Relaxed surfaces of FeLiAlIr3 (P-6)

Miller indices refer to the conventional cell with roughly a = 4.6 Å, c = 4.2 Å. A slab's termination, or an adsorbate's site, needn't be the most stable one. Unless it was free, the lattice is the bulk crystal's, which may come from another functional.

A (0001) slab (3 Al, 3 Fe, 9 Ir and 3 Li atoms, net moment 11.9 μB), relaxed in r2SCAN with the first 6 atoms held:
18
Lattice="4.7828 0 0 -2.3914 4.1421 0 0 0 24.4771" pbc="T T F"
Fe 0 0 11.223
Al 2.391 1.381 11.223
Li 0 2.761 11.223
Ir 0.789 1.371 13.254
Ir -1.599 2.773 13.254
Ir 0.809 4.14 13.254
Li 0 2.761 6.853
Al 2.391 1.381 7.22
Fe 0 0 7.252
Ir 0.768 1.4 9.203
Ir -1.563 2.777 9.203
Ir 0.795 4.107 9.203
Fe 0 0 15.32
Al 2.391 1.381 15.302
Li 0 2.761 15.309
Ir 3.187 0.007 17.237
Ir 0.804 1.378 17.237
Ir 3.183 2.757 17.237
